Relaxed surfaces of Co2ZnGa4Ge (Pm)

Miller indices refer to the conventional cell with roughly a = 6.2 Å, b = 6.3 Å, c = 6.2 Å, beta = 90.6°. A slab's termination, or an adsorbate's site, needn't be the most stable one. Unless it was free, the lattice is the bulk crystal's, which may come from another functional.

A (111) slab (12 Co, 24 Ga, 6 Ge and 6 Zn atoms), relaxed in r2SCAN+rVV10 with the first 16 atoms held:
48
Lattice="8.8227 0 0 4.4114 7.5915 0 0 0 24.0455" pbc="T T F"
Ge 8.757 2.012 10.582
Zn 6.676 3.82 10.688
Ga 11.001 3.811 10.7
Ga 4.489 5.476 10.924
Ga 3.061 1.211 11.637
Ga 5.722 1.309 11.554
Co 8.865 6.782 11.873
Ge 8.757 4.531 12.354
Ga 11.096 6.392 12.428
Co 7.483 2.523 12.532
Co 10.154 2.58 12.452
Zn 6.569 6.355 12.481
Ga 8.9 0.526 12.781
Co 4.359 5.831 13.227
Ga 5.722 3.855 13.344
Ga 3.061 3.809 13.464
Ge 4.362 4.75 6.83
Zn 11.03 6.243 6.999
Ga 6.551 6.318 7.04
Ga 8.855 7.244 7.358
Ga 7.43 3.667 8.132
Ga 10.119 3.804 8.077
Co 8.87 1.811 8.398
Ge 4.335 7.066 8.448
Zn 6.515 1.2 8.501
Ga 2.299 1.266 8.607
Co 5.73 5.103 8.929
Co 3.078 5.073 9.007
Ga 4.485 3.062 9.088
Co 4.357 0.774 9.586
Ga 10.22 6.477 9.825
Ga 7.427 6.391 9.882
Ge 8.781 7.068 14.126
Zn 2.249 1.335 14.26
Ga 6.639 1.402 14.356
Ga 8.908 2.987 14.504
Ga 5.771 6.239 15.262
Co 4.464 4.175 15.355
Ga 11.835 6.142 15.374
Co 5.687 0.036 15.924
Co 7.552 7.579 15.969
Ge 4.361 1.992 16.087
Zn 11.056 3.905 16.432
Ga 6.602 3.987 16.404
Ga 8.907 5.556 16.608
Co 8.752 3.147 16.731
Ga 1.43 1.374 16.803
Ga 7.355 1.31 16.962

A (111) slab (12 Co, 24 Ga, 6 Ge and 6 Zn atoms), relaxed in r2SCAN+rVV10 with the first 16 atoms held:
48
Lattice="8.8227 0 0 4.4114 7.5915 0 0 0 24.1061" pbc="T T F"
Ga 10.133 3.82 10.582
Ga 7.472 3.723 10.665
Co 8.865 1.702 10.901
Ge 4.346 7.043 11.382
Ga 2.273 1.312 11.456
Zn 6.569 1.275 11.509
Co 5.743 5.091 11.48
Co 3.072 5.035 11.56
Ga 4.489 3.037 11.809
Co 4.359 0.751 12.255
Ga 10.133 6.366 12.372
Ga 7.472 6.321 12.492
Ge 8.757 2.012 13.182
Zn 6.676 3.82 13.288
Ga 11.001 3.811 13.3
Ga 4.489 5.476 13.524
Ga 5.855 6.242 7.116
Ga 11.771 6.173 7.221
Ge 4.363 1.971 7.431
Co 4.47 4.351 7.454
Ga 6.702 3.646 7.65
Zn 10.947 3.685 7.652
Co 5.68 0.052 8.007
Ga 8.883 5.575 7.989
Co 3.116 0.008 8.068
Ga 1.363 1.425 8.627
Ga 7.462 1.334 8.742
Co 8.763 3.331 8.73
Ge 4.343 4.641 9.613
Ga 6.645 6.261 9.704
Zn 11.001 6.342 9.76
Ga 4.47 0.467 9.943
Ga 5.819 1.134 14.128
Ga 2.991 1.061 14.216
Co 8.862 6.727 14.471
Co 10.144 2.537 15.046
Ge 8.776 4.482 15.005
Co 7.487 2.504 15.116
Ga 8.868 0.376 15.297
Ga 10.956 6.428 15.557
Zn 6.658 6.466 15.595
Co 4.341 5.7 15.758
Ga 5.828 3.98 15.879
Ga 3.021 3.851 15.99
Zn 2.573 1.345 16.823
Ga 6.24 1.427 16.825
Ge 8.855 7.268 17.134
Ga 8.874 2.186 17.306

A (11-1) slab (12 Co, 24 Ga, 6 Ge and 6 Zn atoms), relaxed in r2SCAN+rVV10 with the first 16 atoms held:
48
Lattice="8.733 0 0 -4.3665 7.6174 0 0 0 24.1904" pbc="T T F"
Ga 1.382 3.792 10.606
Ge -1.272 3.749 10.751
Co 0.029 1.756 10.899
Ga 4.294 7.085 11.433
Ga 2.157 1.238 11.627
Zn 6.508 1.288 11.556
Co 3.062 5.032 11.648
Co 5.773 5.087 11.57
Ga 4.418 3.044 11.827
Co 4.298 0.748 12.317
Ga 1.382 6.424 12.476
Ge -1.272 6.301 12.564
Ga -0.073 2.004 13.235
Ga 2.085 3.824 13.348
Zn 6.516 3.758 13.442
Ga 4.418 5.517 13.584
Ga -2.854 6.32 7.133
Ge 2.902 6.178 7.209
Co 4.412 4.507 7.411
Ga 4.293 2.053 7.506
Zn 2.11 3.726 7.724
Ga 6.573 3.671 7.675
Ga 0.046 5.606 8.003
Co 3.14 0.004 8.139
Co 5.759 0.033 8.091
Ga 1.403 1.447 8.684
Co -0.088 3.359 8.773
Ge 7.407 1.383 8.864
Ga 4.335 4.649 9.64
Zn 2.18 6.248 9.806
Ga -2.212 6.354 9.759
Ga 4.436 0.476 10
Ga 5.768 1.18 14.215
Ge 2.964 1.073 14.293
Co 0 6.81 14.558
Co 1.381 2.51 15.129
Ga -0.078 4.506 15.077
Co -1.29 2.468 15.222
Ga 0.054 0.351 15.424
Ga 2.089 6.363 15.524
Zn -2.147 6.388 15.725
Co 4.276 5.647 15.827
Ga 5.753 3.868 15.966
Ge 3.023 3.789 16.06
Ga 4.271 0.299 16.781
Ga 6.518 1.214 17.027
Zn 2.092 1.159 17.26
Ga 0.025 2.408 17.287

A (010) slab (8 Co, 16 Ga, 4 Ge and 4 Zn atoms), relaxed in r2SCAN+rVV10 with the first 12 atoms held:
32
Lattice="6.207 0 0 -0.0634 6.2066 0 0 0 26.4081" pbc="T T F"
Co 2.191 2.139 11.671
Zn -0.021 3.046 11.671
Co 4.031 4.133 11.671
Ga 2.923 6.184 11.671
Ga 4.068 2.19 13.188
Ga 2.089 3.974 13.22
Ge 5.295 5.257 13.236
Ga 0.917 1.037 13.285
Co 5.212 0.888 14.776
Zn 6.103 3.115 14.776
Co 0.909 5.285 14.776
Ga 3.04 6.169 14.776
Ge 5.214 5.335 6.943
Ga 0.941 1.25 7.407
Ga 2.239 3.526 7.619
Zn 5.529 3.139 8.079
Ga 3.11 0.023 8.167
Co 0.915 5.271 8.542
Co 5.225 0.823 8.7
Ge 5.179 5.086 9.904
Ga 0.888 0.986 10.12
Ga 4.008 2.174 10.107
Ga 1.981 4.073 10.267
Ga 0.907 1.041 16.298
Ge 5.287 5.243 16.287
Ga 4.138 2.127 16.458
Ga 2.003 4.059 16.459
Co 4.008 4.147 17.697
Co 2.213 2.132 17.767
Ga 3.074 0.014 18.119
Zn -0.014 3.069 18.137
Ga 3.181 3.127 19.541

A (110) slab (12 Co, 24 Ga, 6 Ge and 6 Zn atoms), relaxed in r2SCAN+rVV10 with the first 16 atoms held:
48
Lattice="6.2069 0 0 0.0634 8.78 0 0 0 26.7856" pbc="T T F"
Ga 4.016 6.179 11.4
Ge 5.266 1.713 11.488
Co 0.898 2.893 12.487
Co 2.18 7.216 12.554
Ga 1.027 0.486 12.786
Ga 2.211 4.816 12.809
Zn 3.116 2.247 13.133
Ga 6.217 6.669 13.101
Ga 4.016 8.37 13.59
Ge 5.266 3.892 13.666
Co 5.275 1.515 13.865
Co 4.155 5.901 13.87
Ga 1.027 2.595 14.894
Ga 2.211 6.962 14.954
Ga 6.137 0.002 15.379
Zn 3.046 4.385 15.386
Ga 3.796 2.614 6.995
Ge 5.397 6.531 7.076
Ga 6.078 2.265 8.215
Ga 1.149 5.036 8.18
Ga 2.113 0.576 8.306
Zn 3.209 6.699 8.344
Co 0.968 7.387 8.288
Co 2.042 2.95 8.441
Ge 5.321 8.426 9.052
Ga 3.903 4.14 9.229
Co 4.135 1.576 9.51
Co 5.308 5.961 9.501
Ga 1.027 6.918 10.547
Ga 2.189 2.329 10.635
Ga 0.15 4.134 10.596
Zn 3.132 8.554 10.759
Ga 4.077 1.905 15.848
Ge 5.161 6.229 15.918
Co 0.897 7.254 16.815
Co 2.13 2.794 16.917
Ga 2.149 0.388 17.041
Ga 1.022 4.853 16.962
Ga 6.213 2.13 17.828
Zn 3.067 6.488 17.851
Ga 4.037 3.883 18.107
Co 4.018 1.391 18.179
Co 5.362 5.807 18.17
Ge 5.253 8.185 18.253
Ga 2.202 2.475 19.416
Ga 1.015 6.937 19.392
Ga 0.466 4.323 19.537
Zn 2.73 8.686 19.622
